Relaxed structures: amorphous SiO2/HfO2 with an oxide layer of 75% Cs and 25% Y

Each slab has the added oxide between SiO2 below and HfO2 above. Learned potentials melted, quenched and relaxed it. DFT then relaxed only its middle, for up to 12 steps.

A slab (Cs6Hf24O102Si24Y2), relaxed in r2SCAN:
158
Lattice="10.5 0 0 0 10.5 0 0 0 30" pbc="T T F"
O 4.816 9.271 5.24
O 5.303 1.534 5.366
O 2.946 6.941 5.463
O 7.318 10.379 5.451
O 1.127 8.597 5.554
O 5.71 4.229 5.667
Si 5.718 0.02 5.814
O 1.994 0.681 5.883
O 5.503 6.865 5.948
O 0.053 6.23 6.03
Si 4.252 7.87 5.956
Si 1.434 7.113 6.149
Si 5.011 2.874 6.248
O 3.381 3.003 6.214
O 7.854 5.862 6.166
O 9.991 10.393 6.157
O 0.699 2.908 6.323
O 8.59 2.023 6.441
Si 1.025 9.971 6.382
Si 8.499 0.38 6.463
Si 6.28 5.552 6.454
Si 2.096 2.129 6.639
Si 9.253 5.872 6.998
Si 9.8 2.844 7.17
O 5.594 0.103 7.437
O 3.852 8.416 7.423
O 9.397 4.352 7.537
O 5.571 2.79 7.793
O 1.685 7.072 7.768
O 1.512 9.627 7.912
O 8.112 10.235 7.906
O 6.005 5.307 8.055
O 2.183 1.842 8.244
O 9.069 6.907 8.261
Si 2.499 8.381 8.304
O 10.091 1.973 8.507
Si 6.66 10.375 8.618
Si 5.738 3.947 8.931
O 6.867 8.76 9.177
Si 0.949 1.576 9.333
Si 8.351 7.993 9.355
O 9.565 9.066 9.433
O 4.293 3.958 9.718
O 3.23 8.486 9.726
O 6.709 0.965 9.832
O 6.91 3.959 10.036
O 0.945 0.149 10.198
Si 0.195 9.236 10.54
O 0.957 2.599 10.573
O 1.098 7.893 10.665
O 3.019 6.04 10.771
O 8.267 7.422 10.912
Si 2.7 7.62 11.016
Si 3.719 4.629 11.118
O 8.993 1.849 11.232
Si 7.453 1.35 11.277
Si 6.554 4.103 11.631
Si 10.324 2.697 11.735
O 9.98 4.285 11.827
O 5.151 4.842 11.909
O 6.575 2.519 12.047
O 9.945 9.157 11.997
O 7.241 0.024 12.138
Cs 4.028 0.627 12.083
O 2.838 3.73 12.092
Si 8.922 7.906 12.34
O 3.235 8.223 12.35
O 7.551 5.033 12.451
Si 9.085 4.987 12.989
O 9.54 6.566 13.062
O 0.381 2.26 13.193
O 8.061 8.571 13.547
Si 7.443 10.13 13.739
Hf 2.049 3.614 14
Cs 5.193 7.06 14.019
Cs 1.432 9.31 14.096
O 9.091 4.104 14.314
O 8.454 0.734 14.402
O 6.07 9.939 14.485
O 3.21 2.335 14.805
O 2.553 5.331 14.757
Hf 9.588 2.278 15.239
O 0.797 3.259 15.651
Cs 5.724 1.59 16.089
O 0.341 0.68 16.154
Cs 8.057 7.699 16.642
Y 2.393 6.103 16.748
O 1.117 7.918 16.717
Y 2.204 2.021 16.751
O 8.328 2.847 16.754
O 4.173 7.386 16.895
O 3.096 10.245 16.988
Hf 0.989 9.748 17.436
O 2.639 3.914 17.827
Hf 4.186 8.914 18.037
Hf 7.641 3.802 18.359
O 6.311 5.262 18.388
O 9.728 9.492 18.407
O 5.845 9.984 18.416
O 9.324 4.841 18.525
O 1.429 0.98 18.615
O 2.394 6.127 19.069
O 2.439 9.027 19.211
O 6.788 2.211 19.311
Hf 2.661 4.139 19.761
Cs 9.724 2.021 19.876
O 8.199 7.318 19.947
O 4.597 7.562 19.889
Hf 6.146 0.511 20.069
O 3.261 2.287 20.055
Hf 2.457 0.499 20.232
Hf 9.564 5.774 20.219
Hf 5.974 6.093 20.161
Hf 9.467 8.912 20.199
O 0.391 7.405 20.39
Hf 2.502 7.404 20.429
O 0.806 4.575 20.706
O 7.741 4.811 20.71
O 4.364 4.919 20.681
O 7.8 10.078 20.713
O 4.314 10.259 20.718
O 0.671 10.088 20.835
O 2.519 0.882 22.371
O 6.014 0.878 22.373
O 9.519 0.877 22.377
O 2.521 6.132 22.379
O 6.016 6.128 22.382
O 9.516 6.128 22.381
O 2.513 3.605 22.574
O 6.015 3.604 22.573
O 9.519 3.601 22.572
O 2.515 8.856 22.576
O 6.017 8.851 22.572
O 9.516 8.852 22.568
Hf 0.766 4.716 22.866
Hf 4.265 4.718 22.866
Hf 7.768 4.718 22.864
Hf 0.765 9.968 22.858
Hf 4.268 9.966 22.859
Hf 7.766 9.967 22.858
Hf 2.516 2.129 23.959
Hf 6.014 2.131 23.956
Hf 9.517 2.131 23.959
Hf 2.516 7.382 23.963
Hf 6.017 7.38 23.963
Hf 9.517 7.384 23.961
O 0.774 0.836 24.331
O 4.268 0.836 24.331
O 7.759 0.839 24.329
O 0.772 6.088 24.335
O 4.266 6.085 24.341
O 7.768 6.088 24.337
O 0.764 3.276 24.392
O 4.262 3.276 24.387
O 7.768 3.278 24.384
O 0.762 8.529 24.386
O 4.268 8.525 24.385
O 7.767 8.529 24.385

A slab (Cs6Hf24O102Si24Y2), relaxed in r2SCAN:
158
Lattice="10.5 0 0 0 10.5 0 0 0 30" pbc="T T F"
O 3.835 1.949 5.215
O 5.42 7.312 5.214
O 4.566 9.791 5.297
O 7.179 9.641 5.375
O 4.214 4.76 5.462
O 2.009 0.063 5.649
O 0.617 8.298 5.706
O 9.753 10.49 5.707
O 0.619 5.64 5.841
O 2.869 7.014 5.753
Si 5.799 8.831 5.78
Si 3.579 0.453 5.858
Si 4.319 6.324 5.957
O 7.817 1.751 6.064
Si 3.627 3.347 6.061
Si 8.202 0.136 6.187
O 2.006 3.444 6.239
Si 0.658 9.84 6.203
O 9.778 3.491 6.349
Si 1.352 7.005 6.301
Si 0.667 4.243 6.671
Si 8.435 2.931 7.049
O 3.978 0.544 7.436
O 5.976 8.555 7.373
O 4.425 3.103 7.457
O 7.401 4.099 7.572
O 4.625 6.351 7.56
O 0.725 9.852 7.812
O 8.092 10.269 7.782
O 1.272 7.04 7.935
Si 4.677 1.736 8.295
O 0.771 4.534 8.27
O 8.822 2.155 8.416
Si 5.634 7.336 8.386
O 6.238 1.427 8.619
Si 7.788 0.97 8.83
O 6.863 6.361 8.836
Si 6.892 4.749 8.989
Si 1.073 5.935 9.091
Si 1.196 10.398 9.3
O 5.474 4.136 9.595
O 2.626 9.672 9.585
O 3.965 1.937 9.706
O 4.776 7.458 9.781
O 1.483 1.474 9.888
O 2.424 6.131 9.961
O 10.295 6.059 10.045
O 10.431 9.957 10.164
O 7.786 0.309 10.293
O 7.652 4.137 10.362
O 5.154 10.068 10.575
Si 2.822 1.893 10.819
Si 3.584 6.905 10.79
Si 3.593 9.744 10.902
Si 6.206 3.513 10.956
O 8.69 7.934 11.063
Si 6.432 0.343 11.231
O 6.18 1.945 11.289
Si 9.802 9.112 11.384
Si 9.824 6.734 11.468
O 3.344 8.315 11.622
O 3.068 0.554 11.758
O 2.988 3.225 11.778
O 0.427 7.963 11.81
Cs 9.812 2.846 11.966
O 3.841 5.852 11.981
O 5.56 4.103 12.284
O 9.425 10.142 12.541
Si 3.978 4.361 12.647
O 9.514 5.735 12.618
O 6.742 10.127 12.612
Si 8.104 10.444 13.578
Cs 6.821 6.973 13.675
O 8.131 1.501 13.85
O 3.803 4.348 14.216
Cs 0.684 8.631 14.683
O 8.172 9.375 14.731
Cs 5.026 1.315 15.368
Cs 0.426 4.833 15.384
O 4.984 6.786 16.027
Cs 9.729 1.077 16.127
Hf 4.501 4.864 16.296
O 6.076 3.684 16.463
O 1.961 7.104 16.605
Y 3.678 8.397 16.817
O 2.423 10.169 16.804
O 2.785 4.177 17.021
O 7.975 5.252 18.217
O 5.435 9.114 18.235
O 8.106 1.816 18.262
O 0.217 5.263 18.299
O 5.277 5.263 18.27
O 8.08 9.053 18.281
O 5.603 1.72 18.407
O 0.419 1.919 18.416
O 2.869 1.906 18.447
Hf 6.827 3.553 18.45
Y 6.854 7.127 18.44
O 0.347 8.931 18.373
Hf 1.32 7.037 18.492
Hf 1.708 0.203 18.623
Hf 6.987 0.165 18.824
Hf 1.79 3.664 18.765
O 2.96 8.232 18.884
O 2.576 5.668 19.28
Hf 4.262 1.831 19.909
Hf 9.54 1.915 19.933
Hf 9.382 5.316 19.866
Hf 9.495 8.884 19.895
Hf 4.322 5.226 20.025
O 8.343 7.116 20.023
Hf 4.403 8.963 20.001
O 3.155 0.064 20.072
O 8.33 3.575 20.058
O 8.371 0.17 20.257
O 3.167 3.526 20.271
O 5.684 3.602 20.292
O 5.394 7.105 20.315
O 0.398 0.128 20.373
O 5.692 0.09 20.437
O 0.369 3.635 20.405
O 0.341 7.137 20.371
O 4.476 1.871 22.068
O 9.731 1.855 22.069
O 4.479 5.361 22.068
O 9.734 5.358 22.07
O 4.478 8.858 22.061
O 9.728 8.864 22.063
O 1.755 1.865 22.267
O 7.004 1.864 22.262
O 1.758 5.362 22.264
O 7.01 5.359 22.257
O 1.755 8.863 22.256
O 7.001 8.86 22.267
Hf 0.639 0.112 22.549
Hf 5.892 0.113 22.549
Hf 0.642 7.113 22.547
Hf 5.891 7.108 22.549
Hf 0.642 3.613 22.555
Hf 5.888 3.613 22.552
Hf 3.225 8.862 23.644
Hf 8.478 8.859 23.648
Hf 3.226 1.864 23.654
Hf 8.476 1.86 23.651
Hf 3.227 5.363 23.653
Hf 8.475 5.358 23.65
O 4.518 0.114 24.016
O 9.769 0.108 24.023
O 4.52 3.615 24.027
O 9.769 3.608 24.025
O 4.519 7.113 24.02
O 9.769 7.115 24.017
O 2.079 0.111 24.075
O 7.329 0.113 24.076
O 2.078 3.616 24.084
O 7.328 3.613 24.079
O 2.079 7.116 24.074
O 7.329 7.105 24.076

A slab (Cs6Hf24O102Si24Y2), relaxed in r2SCAN:
158
Lattice="10.5 0 0 0 10.5 0 0 0 30" pbc="T T F"
O 3.696 0.195 5.128
O 1.957 2.213 5.166
O 0.95 10.071 5.215
O 6.264 9.827 5.329
O 7.103 7.134 5.502
O 8.821 9.131 5.511
Si 2.177 0.62 5.588
O 6.562 4.452 5.596
O 9.173 5.46 5.592
O 1.336 4.87 5.682
O 0.394 7.495 5.843
O 3.919 3.954 5.941
Si 5.102 0.3 5.985
Si 2.313 3.588 6.032
Si 7.601 5.665 6.039
Si 7.304 8.705 5.956
Si 10.387 9.056 5.999
O 5.554 1.892 6.104
Si 0.138 5.901 6.193
Si 5.445 3.518 6.399
O 2.238 0.575 7.197
O 10.259 9.547 7.542
O 4.855 10.169 7.469
O 2.057 3.175 7.58
O 6.982 8.707 7.57
O 7.612 5.646 7.661
O 0.058 5.784 7.807
O 5.776 3.847 7.989
Si 1.889 1.726 8.264
Si 5.565 8.991 8.335
O 4.657 7.613 8.374
O 0.335 1.472 8.661
Si 6.919 4.729 8.793
Si 10.296 10.442 8.87
O 2.021 6.994 9.046
Si 0.79 5.905 9.238
O 3.074 1.571 9.388
O 7.854 3.673 9.546
Si 3.599 6.996 9.503
O 8.835 0.18 9.601
O 5.788 9.5 9.83
O 3.844 5.435 9.92
O 6.383 5.752 9.918
O 1.434 4.568 9.953
O 0.701 9.695 10.021
O 5.736 2.282 10.221
O 10.048 6.333 10.167
Si 4.155 1.932 10.551
Si 7.09 2.98 10.805
Si 2.79 4.651 10.902
O 3.727 7.824 10.899
Si 8.561 0.582 11.162
O 3.438 3.194 11.283
Si 5.681 10.037 11.344
O 8.318 2.155 11.432
O 4.441 0.609 11.47
Si 6.559 5.631 11.528
O 9.379 8.395 11.489
Si 0.175 9.378 11.544
Si 9.443 6.777 11.597
O 7.175 0.007 11.726
O 6.632 4.057 11.917
O 7.938 6.325 11.899
O 9.903 0.259 12.036
O 2.433 5.4 12.265
O 5.367 6.295 12.336
Si 4.472 7.641 12.355
O 5.446 8.922 12.466
O 1.225 8.788 12.577
O 10.328 6.261 12.807
Cs 0.424 3.069 13.325
Hf 1.643 6.949 13.398
O 3.535 7.631 13.623
O 1.203 7.012 15.241
Cs 9.51 9.419 15.308
O 0.905 1.357 15.597
Cs 3.059 9.849 15.758
O 0.486 4.332 16.247
Cs 7.754 4.703 16.579
O 5.227 3.468 16.948
Hf 0.749 2.552 17.04
Hf 0.991 6.105 17.03
O 2.849 5.513 17.604
Cs 6.136 0.754 17.709
O 9.729 6.655 17.731
O 1.727 8.14 17.799
O 9.56 2.092 17.926
O 9.901 9.789 18.018
O 2.429 2.452 18.212
Hf 3.968 3.928 18.214
Si 0.662 9.028 18.631
O 7.637 5.577 19.38
Hf 9.739 0.899 19.521
O 0.829 5.295 19.457
O 1.253 10.428 19.466
Y 2.905 6.873 19.607
O 4.876 7.96 19.557
O 4.168 0.125 19.673
O 4.547 5.347 19.671
O 7.887 0.352 19.771
Hf 9.412 6.411 19.751
O 4.472 2.82 19.936
O 0.327 8.04 19.896
Hf 2.84 1.471 20.123
Hf 6.275 6.779 20.359
O 8.148 7.902 20.367
O 0.084 2.515 20.476
Cs 7.502 3.085 21.014
Hf 0.85 4.238 21.234
O 2.889 8.199 21.289
Hf 4.486 9.411 21.268
Hf 4.177 4.284 21.418
Hf 7.698 9.639 21.4
O 2.531 3.011 21.466
Y 1.097 9.296 21.504
O 9.783 5.513 21.647
O 2.608 5.518 21.676
O 9.613 10.485 21.672
O 2.698 0.317 21.837
O 5.889 5.461 21.848
O 6.124 8.264 21.756
O 6.088 0.31 21.874
O 0.853 4.327 23.507
O 4.356 4.329 23.508
O 7.858 4.328 23.505
O 0.852 9.578 23.509
O 4.349 9.578 23.508
O 7.853 9.578 23.508
O 0.857 1.606 23.707
O 4.357 1.605 23.708
O 7.859 1.607 23.705
O 0.856 6.855 23.703
O 4.356 6.857 23.703
O 7.855 6.856 23.7
Hf 2.605 0.494 23.994
Hf 6.109 0.495 23.993
Hf 9.606 0.493 23.994
Hf 2.606 5.745 23.99
Hf 6.105 5.744 23.988
Hf 9.606 5.744 23.988
Hf 0.856 3.08 25.095
Hf 4.357 3.08 25.095
Hf 7.859 3.083 25.093
Hf 0.854 8.33 25.093
Hf 4.355 8.331 25.093
Hf 7.854 8.328 25.092
O 2.606 1.933 25.522
O 6.11 1.936 25.519
O 9.607 1.937 25.519
O 2.607 4.375 25.463
O 6.109 4.376 25.462
O 9.606 4.379 25.466
O 2.605 7.185 25.515
O 6.106 7.184 25.516
O 9.603 7.185 25.512
O 2.603 9.625 25.467
O 6.103 9.626 25.465
O 9.604 9.627 25.469

A slab (Cs6Hf24O102Si24Y2), relaxed in r2SCAN:
158
Lattice="10.5 0 0 0 10.5 0 0 0 30" pbc="T T F"
O 8.274 3.358 5.13
O 6.327 1.685 5.211
O 5.627 4.313 5.445
O 10.084 5.055 5.539
O 4.597 10.316 5.571
O 1.891 0.118 5.67
Si 6.782 3.162 5.702
O 0.167 2.249 5.844
Si 9.652 3.538 5.986
O 1.067 7.062 5.992
O 9.02 7.674 6.011
O 9.786 10.264 5.971
Si 5.993 0.391 6.139
O 7.184 9.766 6.073
O 3.271 8.268 6.211
O 3.303 5.57 6.286
Si 10.114 6.482 6.349
Si 3.222 9.884 6.291
Si 0.534 0.724 6.373
Si 8.67 9.215 6.502
Si 4.653 4.762 6.711
Si 2.508 6.942 6.703
O 6.888 3.154 7.33
O 4.352 3.371 7.547
O 9.363 3.619 7.569
O 5.704 0.952 7.663
O 5.41 5.811 7.677
O 3.261 10.345 7.843
O 9.987 6.098 7.941
O 0.81 0.624 8.003
Si 5.638 2.513 8.136
O 8.748 9.251 8.123
O 2.224 7.022 8.296
Si 9.175 4.836 8.608
O 6.569 7.898 8.621
Si 2.168 0.381 8.893
O 7.698 5.417 8.872
Si 6.348 6.304 8.877
Si 7.984 8.456 9.317
O 2.686 1.699 9.675
O 5.755 2.775 9.718
O 9.99 4.297 9.891
Si 1.972 6.779 9.873
Cs 8.737 1.622 9.963
O 8.758 7.257 9.997
O 2.016 5.146 10.072
O 1.598 9.893 10.07
O 5.839 6.172 10.392
O 0.541 7.213 10.469
O 7.952 9.475 10.598
O 3.185 7.457 10.68
Si 0.779 4.518 10.888
Si 2.564 2.103 11.258
Si 9.617 6.611 11.314
Si 5.616 2.792 11.393
O 1.323 3.131 11.487
O 8.269 5.551 11.624
O 3.99 2.648 11.749
Si 6.675 5.708 11.715
Si 1.263 9.983 11.677
O 6.548 1.713 12.014
O 5.986 4.271 12.05
Si 8.719 9.187 12.036
O 10.119 10.128 11.996
O 2.016 0.86 12.145
O 0.145 5.425 12.061
Si 3.366 7.877 12.251
O 4.771 8.785 12.25
O 9.365 7.766 12.452
O 2.018 8.851 12.533
O 6.417 6.818 12.891
O 7.435 9.326 13.049
Si 6.031 8.385 13.218
O 3.373 6.749 13.343
Cs 6.025 1.051 14.652
Cs 1.586 5.123 14.696
O 5.589 8.632 14.719
Cs 5.172 5.078 15.013
Cs 2.241 8.63 15.84
Cs 8.723 4.24 15.885
O 0.082 6.667 16.732
O 4.089 6.751 16.841
O 7.399 6.844 16.831
Y 5.72 8.272 16.841
Y 9.048 8.228 16.854
O 7.413 10.005 16.893
O 5.741 4.759 18.432
O 2.115 4.853 18.376
O 5.134 9.811 18.364
O 9.617 9.828 18.37
Hf 7.408 0.688 18.542
O 5.66 1.864 18.519
O 9.129 1.911 18.508
O 9.053 4.79 18.492
O 2.134 2.055 18.628
O 2.131 10.084 18.566
Hf 0.421 6.079 18.725
Hf 3.829 6.097 18.724
O 2.098 7.359 18.657
O 5.681 7.284 18.835
O 9.079 7.322 18.782
Hf 7.358 6.021 18.957
Hf 0.446 0.765 19.051
Hf 3.825 0.759 19.055
Hf 5.677 3.412 20.024
Hf 2.136 3.543 20.046
O 7.38 9.825 19.977
Hf 9.091 3.416 20.067
O 0.373 4.586 20.22
O 3.905 4.57 20.198
Hf 2.126 8.687 20.159
Hf 5.563 8.725 20.192
Hf 9.195 8.726 20.195
O 7.375 4.584 20.405
O 7.398 2.062 20.49
O 0.381 7.355 20.536
O 3.849 7.363 20.536
O 0.412 9.923 20.54
O 3.848 9.92 20.538
O 0.335 2.099 20.569
O 3.932 2.095 20.566
O 7.399 7.367 20.632
O 2.132 3.245 22.244
O 5.633 3.249 22.246
O 9.124 3.249 22.247
O 2.132 8.494 22.24
O 5.633 8.498 22.241
O 9.123 8.498 22.241
O 2.135 0.719 22.435
O 5.637 0.721 22.441
O 9.134 0.722 22.439
O 2.134 5.968 22.437
O 5.634 5.97 22.441
O 9.133 5.971 22.439
Hf 0.385 1.834 22.727
Hf 3.885 1.834 22.727
Hf 7.384 1.839 22.73
Hf 0.385 7.082 22.723
Hf 3.886 7.083 22.724
Hf 7.384 7.088 22.727
Hf 2.135 4.497 23.827
Hf 5.635 4.498 23.831
Hf 9.133 4.499 23.83
Hf 2.135 9.747 23.823
Hf 5.635 9.748 23.826
Hf 9.133 9.749 23.825
O 0.383 3.203 24.198
O 3.884 3.203 24.2
O 7.382 3.205 24.208
O 0.382 8.453 24.192
O 3.884 8.452 24.195
O 7.383 8.454 24.203
O 0.386 0.394 24.252
O 3.884 0.393 24.253
O 7.386 0.396 24.253
O 0.385 5.645 24.253
O 3.884 5.645 24.254
O 7.386 5.647 24.255

A slab (Cs6Hf24O102Si24Y2), relaxed in r2SCAN:
158
Lattice="10.5 0 0 0 10.5 0 0 0 30" pbc="T T F"
O 10.432 10.447 5.039
O 2.629 0.649 5.139
O 0.204 5.222 5.137
O 7.85 9.579 5.162
O 0.784 2.546 5.317
O 2.8 4.302 5.256
O 8.093 5.905 5.328
O 5.471 4.987 5.368
O 6.049 7.687 5.521
O 9.876 7.841 5.49
O 5.212 10.276 5.536
Si 1.084 0.961 5.62
Si 1.238 4.073 5.718
Si 9.383 9.387 5.732
Si 6.55 6.152 5.835
Si 9.622 6.257 5.837
O 4.524 2.376 5.852
Si 6.425 9.243 5.92
Si 4.026 0.804 6.008
Si 4.257 4.004 5.951
O 1.032 0.646 7.208
O 1.184 4.244 7.33
O 9.28 9.691 7.337
O 6.723 6.075 7.429
O 3.598 0.367 7.541
O 4.113 4.438 7.509
O 9.85 6.064 7.456
O 6.734 9.429 7.522
Si 2.177 0.593 8.33
Si 0.467 5.274 8.35
Si 8.024 10.09 8.285
O 7.815 1.216 8.376
Cs 4.031 7.884 8.638
O 5.628 2.714 8.655
Si 4.778 4.067 8.933
O 2.235 2.059 8.978
Si 6.868 6.228 9.057
O 10.39 4.037 9.276
Si 6.784 1.915 9.407
O 1.29 6.213 9.361
O 5.596 5.291 9.531
O 6.706 7.685 9.552
O 2.017 10.074 9.576
O 8.146 5.426 9.714
O 8.46 9.845 9.837
O 3.675 3.833 10.074
O 6.062 0.82 10.348
O 9.988 1.556 10.266
Si 2.771 2.569 10.413
O 7.532 2.937 10.351
Si 10.464 3.086 10.556
Si 9.339 0.21 10.903
Si 8.055 4.347 10.919
Si 1.335 6.544 11.027
O 2.124 7.994 10.985
Si 1.633 9.525 11.104
O 3.635 1.436 11.151
O 1.437 2.947 11.265
O 0.03 9.685 11.267
Si 5.046 0.755 11.601
O 9.479 3.858 11.585
O 2.497 5.587 11.677
O 10.498 6.617 11.835
O 7.065 4.864 12.054
O 5 9.767 12.12
O 8.502 0.541 12.248
Cs 7.373 7.882 12.178
O 2.211 10.022 12.522
O 5.472 1.68 12.907
Si 3.439 5.71 12.999
O 4.433 6.975 12.987
O 4.281 4.354 13.295
Hf 6.254 4.024 13.646
Y 3.753 8.875 13.59
O 7.877 2.769 13.694
Si 8.448 1.253 13.766
Cs 0.008 8.73 14.144
Cs 9.902 4.916 14.234
O 2.358 6.007 14.234
Cs 2.072 2.113 14.394
O 7.17 0.427 14.513
Si 5.707 1.128 14.457
O 9.787 1.001 14.554
O 6.906 5.566 14.688
O 4.569 0.102 15.008
O 5.583 2.557 15.225
O 3.091 8.322 15.812
Hf 2.685 6.29 16.166
O 5.838 8.307 16.163
Hf 6.219 6.375 16.334
O 4.464 5.499 16.418
O 1.297 4.855 16.6
Hf 4.385 9.567 16.913
Y 5.188 3.147 17.313
O 6.952 4.5 17.27
Cs 8.528 9.966 17.291
O 2.874 0.248 17.633
O 5.634 0.656 17.916
O 1.853 6.935 17.975
O 9.57 6.134 18.199
O 6.985 6.894 18.172
O 3.393 3.819 18.349
Hf 0.702 5.117 18.452
O 4.318 8.392 18.684
Hf 8.015 5.094 18.816
O 0.166 0.77 18.909
O 9.645 3.733 19.061
Hf 2.17 0.618 19.393
O 5.86 3.159 19.437
Hf 2.725 7.406 19.66
Hf 5.857 7.437 19.742
Hf 5.959 1.014 19.859
O 4.292 6.065 19.868
O 3.952 1.633 20.107
Hf 9.862 2.007 20.142
O 7.937 1.456 20.15
Hf 4.064 3.794 20.152
O 1.596 5.752 20.228
O 6.496 9.38 20.246
O 1.518 2.393 20.295
O 1.951 9.261 20.262
O 7.187 5.912 20.483
O 5.381 7.577 21.781
O 0.076 0.651 21.882
O 0.18 3.94 21.946
O 5.299 4.262 21.89
O 2.672 7.536 22.026
O 5.484 0.571 22.083
O 2.749 4.074 22.085
O 0.245 7.504 22.053
O 2.689 0.418 22.171
Hf 1.849 2.282 22.313
Hf 1.642 5.737 22.331
Hf 6.675 9.231 22.319
O 7.944 3.775 22.375
Hf 1.56 9.233 22.395
Hf 6.885 5.601 22.502
O 7.92 7.627 22.546
O 7.995 0.143 22.971
Hf 4.159 7.509 23.44
Hf 6.796 2.08 23.461
Hf 9.523 3.961 23.559
Hf 4.278 4.21 23.594
Hf 9.581 7.302 23.597
Hf 4.211 0.323 23.692
Hf 9.756 0.623 23.692
O 0.519 2.286 23.838
O 3.435 2.287 23.763
O 0.329 5.713 23.901
O 3.015 5.827 23.929
O 5.507 6.039 23.876
O 5.454 9.046 23.888
O 8.389 5.653 24.02
O 2.904 9.17 24.002
O 10.427 9.197 24.045
O 8.606 2.233 24.401
O 5.967 3.566 24.38
O 5.737 1.013 24.7

A slab (Cs6Hf24O102Si24Y2), relaxed in r2SCAN:
158
Lattice="10.5 0 0 0 10.5 0 0 0 30" pbc="T T F"
O 8.019 7.15 5.082
O 6.321 9.27 5.188
O 5.318 6.712 5.334
O 8.17 0.663 5.538
O 4.869 4.063 5.475
O 5.598 1.404 5.71
O 0.346 6.641 5.73
Si 6.573 7.713 5.66
O 3.066 2.214 5.888
Si 6.651 0.181 5.974
O 2.818 5.676 5.981
O 0.367 1.914 6.126
Si 4.449 5.534 6.075
Si 9.285 6.987 6.121
Si 4.62 2.615 6.207
O 8.524 3.012 6.307
Si 9.27 1.555 6.403
O 1.88 10.378 6.453
Si 1.857 1.486 6.685
Si 1.638 6.504 6.731
O 9.398 8.479 6.773
O 8.886 5.684 7.003
O 2.342 7.92 7.051
O 6.735 7.722 7.28
Si 8.494 4.187 7.419
O 6.513 10.289 7.573
O 9.37 0.597 7.726
O 4.791 5.529 7.67
Si 1.972 9.331 7.686
O 4.869 2.918 7.809
Si 9.541 9.507 8.029
O 7.057 4.287 8.12
O 1.124 5.967 8.198
O 2.27 1.735 8.273
O 9.59 3.572 8.447
Si 6.81 8.898 8.39
Si 5.484 4.293 8.464
O 0.569 9.319 8.523
O 3.149 9.835 8.678
O 8.326 9.052 9.027
Si 3.06 0.808 9.39
O 5.709 8.607 9.5
Si 1.25 5.41 9.72
O 1.982 3.95 9.91
O 4.524 1.022 10.047
O 5.294 4.628 10.027
Si 9.516 3.744 10.069
O 10.238 5.197 10.329
O 2.039 1.167 10.606
O 1.974 6.51 10.624
O 8.065 3.657 10.703
O 10.436 2.61 10.771
Si 1.56 2.7 10.905
Si 5.334 8.381 11.056
O 6.089 6.946 11.411
O 3.778 8.113 11.399
Si 5.493 5.398 11.455
Si 5.166 0.875 11.566
O 6.453 1.843 11.629
O 5.704 9.807 11.768
Si 2.927 6.809 11.909
Si 7.334 3.137 12.111
O 4.015 5.568 12.115
O 2.019 3.009 12.403
O 6.364 4.452 12.415
Cs 9.912 0.457 12.739
O 4.09 1.267 12.671
O 8.336 2.842 13.267
O 2.202 6.846 13.306
Si 2.841 2.008 13.52
Cs 9.999 5.231 13.537
O 1.875 0.91 14.1
O 3.502 3.092 14.497
Y 3.199 5.193 14.707
Cs 1.123 8.766 15.454
O 1.393 5.316 15.757
O 4.635 5.862 16.106
Cs 7.341 4.863 16.323
Cs 4.141 0.505 16.369
Cs 7.965 0.128 16.451
O 3.314 7.965 16.986
O 6.285 2.319 17.212
Si 4.653 7.08 17.168
O 6.079 7.86 17.221
O 9.928 7.118 17.266
Hf 0.519 5.434 17.483
O 9.793 3.891 17.655
O 1.773 4.409 18.836
O 4.583 6.596 18.819
O 0.844 9.415 18.839
O 8.053 9.229 18.94
O 8.164 1.394 19.041
O 4.333 1.442 19.114
Hf 6.23 2.504 19.08
O 1.007 6.733 19.125
Y 2.728 8.217 19.15
O 4.716 9.253 19.125
O 1.027 1.811 19.218
O 8.066 6.705 19.169
Hf 9.794 8.029 19.201
Hf 9.637 2.771 19.335
Hf 6.409 8.059 19.308
O 4.773 3.925 19.521
Hf 2.884 2.851 19.65
O 7.651 3.879 19.664
Hf 4.566 0.069 20.647
Hf 8.076 0.077 20.639
Hf 0.972 0.189 20.559
O 9.995 4.302 20.603
Hf 4.433 5.533 20.638
Hf 1.185 5.44 20.677
Hf 8.223 5.483 20.677
O 9.795 9.482 20.82
O 2.714 9.646 20.779
O 6.401 9.38 20.925
O 6.287 1.457 21.006
O 6.26 6.505 21.008
O 2.862 6.805 21.031
O 9.745 1.533 21.11
O 2.81 4.248 21.126
O 9.858 6.795 21.071
O 2.783 1.571 21.17
O 1.053 0.361 22.762
O 4.563 0.362 22.763
O 8.058 0.363 22.762
O 1.058 5.61 22.767
O 4.553 5.612 22.769
O 8.063 5.614 22.769
O 1.062 2.889 22.95
O 4.556 2.89 22.955
O 8.059 2.889 22.955
O 1.059 8.136 22.959
O 4.558 8.138 22.957
O 8.056 8.138 22.958
Hf 2.808 1.772 23.241
Hf 6.308 1.772 23.243
Hf 9.81 1.77 23.242
Hf 6.307 7.022 23.249
Hf 2.808 7.019 23.252
Hf 9.807 7.019 23.252
Hf 1.06 4.354 24.348
Hf 8.061 4.355 24.348
Hf 1.058 9.605 24.346
Hf 4.559 9.606 24.346
Hf 8.058 9.609 24.347
Hf 4.557 4.355 24.35
O 2.806 0.396 24.709
O 6.31 0.401 24.718
O 9.807 0.399 24.717
O 2.804 5.645 24.726
O 6.308 5.648 24.72
O 9.812 5.647 24.726
O 2.808 3.202 24.775
O 6.308 3.208 24.771
O 9.812 3.205 24.768
O 2.81 8.456 24.778
O 6.306 8.459 24.775
O 9.806 8.458 24.775
